Relaxed structures: Co(0001) on LiTaO3(11−20) (lithium niobate structure)

The metal film is strained to fit the substrate, and the learned potential PET-MAD placed it. DFT then relaxed the substrate's upper half and the film's two nearest planes, with the rest of the film rigid.

The substrate's slab alone (16 Li, 48 O and 16 Ta atoms), relaxed in r2SCAN+rVV10:
80
Lattice="-7.4793 0 0 -0.9627 -10.8698 0 0 0 28.7743" pbc="T T F"
Li -7.184 -6.953 5.5
Li -6.702 -1.518 5.5
O -6.428 -10.723 5.868
O -5.947 -5.289 5.868
O -8.168 -8.505 6.185
O -7.687 -3.07 6.185
O -1.054 -5.984 6.548
O -0.573 -0.549 6.548
Ta -7.628 -10.15 7.097
O -3.704 -7.388 7.128
Ta -7.146 -4.715 7.097
O -3.223 -1.953 7.128
Li -4.516 -5.701 7.16
Li -4.035 -0.266 7.16
Ta -1.928 -7.529 7.436
Ta -1.447 -2.094 7.436
O -1.874 -9.339 8.319
O -6.279 -6.158 8.332
O -1.393 -3.904 8.319
O -5.798 -0.723 8.332
Li -5.259 -7.844 8.436
Li -4.778 -2.409 8.436
O -6.71 -9.068 8.541
O -6.229 -3.633 8.541
O -1.607 -6.696 9.078
O -1.125 -1.261 9.078
O -4.372 -10.392 9.152
O -3.891 -4.957 9.152
Ta -6.298 -10.577 9.916
Ta -2.632 -10.341 9.919
Ta -5.816 -5.142 9.916
Ta -2.151 -4.906 9.919
Li -8.123 -8.188 9.97
Li -7.641 -2.754 9.97
O -8.1 -10.352 10.551
O -7.619 -4.917 10.551
O -2.759 -8.691 10.812
O -2.277 -3.256 10.812
O -5.43 -6.708 10.907
O -4.95 -1.275 10.906
O -5.637 -9.463 11.469
O -2.595 -5.94 11.521
O -5.16 -4.025 11.472
O -2.115 -0.504 11.521
O -7.848 -7.628 11.837
O -7.364 -2.183 11.84
Li -4.367 -5.598 12.337
Li -3.89 -0.176 12.316
Li -7.875 -5.473 12.382
Li -7.388 -0.026 12.392
Ta -6.055 -7.941 12.512
Ta -2.32 -7.628 12.47
Ta -5.574 -2.502 12.513
Ta -1.836 -2.188 12.473
O -4.128 -7.664 13.122
O -3.645 -2.236 13.116
O -1.882 -9.422 13.292
O -6.194 -6.019 13.341
O -1.381 -3.983 13.285
O -5.696 -0.579 13.348
O -1.697 -6.62 13.995
O -1.218 -1.181 14.002
O -6.548 -8.742 14.147
O -6.071 -3.306 14.151
O -4.336 -10.224 14.933
Ta -2.371 -10.133 14.937
O -3.863 -4.795 14.873
Ta -1.896 -4.712 14.914
Ta -6.285 -10.753 15.029
Ta -5.817 -5.311 15.014
Li -8.087 -7.696 15.241
Li -7.649 -2.284 15.238
Li -4.174 -7.996 15.259
Li -3.731 -2.604 15.276
O -8.099 -10.601 15.701
O -7.629 -5.181 15.695
O -2.381 -8.561 15.83
O -1.924 -3.15 15.829
O -5.411 -6.767 15.957
O -4.932 -1.348 15.958

The substrate's slab alone (16 Li, 48 O and 16 Ta atoms), relaxed in r2SCAN+rVV10:
80
Lattice="-7.4793 0 0 -0.9627 -10.8698 0 0 0 28.7743" pbc="T T F"
Li -7.184 -6.953 5.5
Li -6.702 -1.518 5.5
O -6.428 -10.723 5.868
O -5.947 -5.289 5.868
O -8.168 -8.505 6.185
O -7.687 -3.07 6.185
O -1.054 -5.984 6.548
O -0.573 -0.549 6.548
Ta -7.628 -10.15 7.097
O -3.704 -7.388 7.128
Ta -7.146 -4.715 7.097
O -3.223 -1.953 7.128
Li -4.516 -5.701 7.16
Li -4.035 -0.266 7.16
Ta -1.928 -7.529 7.436
Ta -1.447 -2.094 7.436
O -1.874 -9.339 8.319
O -6.279 -6.158 8.332
O -1.393 -3.904 8.319
O -5.798 -0.723 8.332
Li -5.259 -7.844 8.436
Li -4.778 -2.409 8.436
O -6.71 -9.068 8.541
O -6.229 -3.633 8.541
O -1.607 -6.696 9.078
O -1.125 -1.261 9.078
O -4.372 -10.392 9.152
O -3.891 -4.957 9.152
Ta -6.298 -10.577 9.916
Ta -2.632 -10.341 9.919
Ta -5.816 -5.142 9.916
Ta -2.151 -4.906 9.919
Li -8.123 -8.188 9.97
Li -7.641 -2.754 9.97
O -8.1 -10.352 10.551
O -7.619 -4.917 10.551
O -2.759 -8.691 10.812
O -2.277 -3.256 10.812
O -5.43 -6.703 10.91
O -4.948 -1.268 10.91
O -5.645 -9.456 11.466
O -2.598 -5.939 11.518
O -5.163 -4.021 11.466
O -2.116 -0.504 11.518
O -7.846 -7.616 11.838
O -7.365 -2.181 11.838
Li -4.378 -5.607 12.311
Li -3.897 -0.172 12.311
Li -7.874 -5.468 12.387
Li -7.392 -0.034 12.387
Ta -6.055 -7.939 12.514
Ta -2.318 -7.625 12.47
Ta -5.573 -2.504 12.514
Ta -1.837 -2.19 12.47
O -4.128 -7.67 13.118
O -3.647 -2.235 13.118
O -1.87 -9.419 13.286
O -6.179 -6.014 13.347
O -1.389 -3.984 13.286
O -5.698 -0.58 13.347
O -1.703 -6.611 13.993
O -1.221 -1.176 13.993
O -6.551 -8.743 14.15
O -6.07 -3.308 14.15
O -4.336 -10.209 14.922
Ta -2.37 -10.136 14.926
O -3.855 -4.774 14.922
Ta -1.889 -4.701 14.926
Ta -6.289 -10.748 15.025
Ta -5.808 -5.313 15.025
Li -8.12 -7.683 15.246
Li -7.639 -2.248 15.246
Li -4.203 -8.035 15.277
Li -3.722 -2.6 15.277
O -8.108 -10.636 15.699
O -7.627 -5.201 15.699
O -2.367 -8.564 15.828
O -1.885 -3.129 15.828
O -5.394 -6.776 15.952
O -4.913 -1.341 15.952

The strained film alone (60 Co atoms), relaxed in r2SCAN+rVV10:
60
Lattice="-7.4793 0 0 -0.9627 -10.8698 0 0 0 28.7743" pbc="T T F"
Co -7.927 -9.156 18.147
Co -5.434 -9.156 18.147
Co -2.941 -9.156 18.147
Co -6.737 -6.982 18.147
Co -4.244 -6.982 18.147
Co -1.751 -6.982 18.147
Co -5.547 -4.808 18.147
Co -3.054 -4.808 18.147
Co -0.561 -4.808 18.147
Co -6.851 -2.634 18.147
Co -4.358 -2.634 18.147
Co -1.865 -2.634 18.147
Co -5.661 -0.46 18.147
Co -3.168 -0.46 18.147
Co -0.675 -0.46 18.147
Co -6.686 -9.89 20.056
Co -4.193 -9.89 20.056
Co -1.7 -9.89 20.056
Co -7.99 -7.716 20.056
Co -5.497 -7.716 20.056
Co -3.003 -7.716 20.056
Co -6.8 -5.542 20.056
Co -4.307 -5.542 20.056
Co -1.814 -5.542 20.056
Co -5.61 -3.368 20.056
Co -3.117 -3.368 20.056
Co -0.624 -3.368 20.056
Co -6.913 -1.194 20.056
Co -4.42 -1.194 20.056
Co -1.927 -1.194 20.056
Co -7.93 -9.156 22.082
Co -5.437 -9.156 22.082
Co -2.944 -9.156 22.082
Co -6.74 -6.982 22.082
Co -4.247 -6.982 22.082
Co -1.754 -6.982 22.082
Co -5.551 -4.808 22.082
Co -3.058 -4.808 22.082
Co -0.564 -4.808 22.082
Co -6.854 -2.634 22.082
Co -4.361 -2.634 22.082
Co -1.868 -2.634 22.082
Co -5.664 -0.46 22.082
Co -3.171 -0.46 22.082
Co -0.678 -0.46 22.082
Co -6.665 -9.88 24.085
Co -4.172 -9.88 24.085
Co -1.679 -9.88 24.085
Co -7.968 -7.707 24.085
Co -5.475 -7.707 24.085
Co -2.982 -7.707 24.085
Co -6.778 -5.533 24.085
Co -4.285 -5.533 24.085
Co -1.792 -5.533 24.085
Co -5.589 -3.359 24.085
Co -3.095 -3.359 24.085
Co -0.602 -3.359 24.085
Co -6.892 -1.185 24.085
Co -4.399 -1.185 24.085
Co -1.906 -1.185 24.085
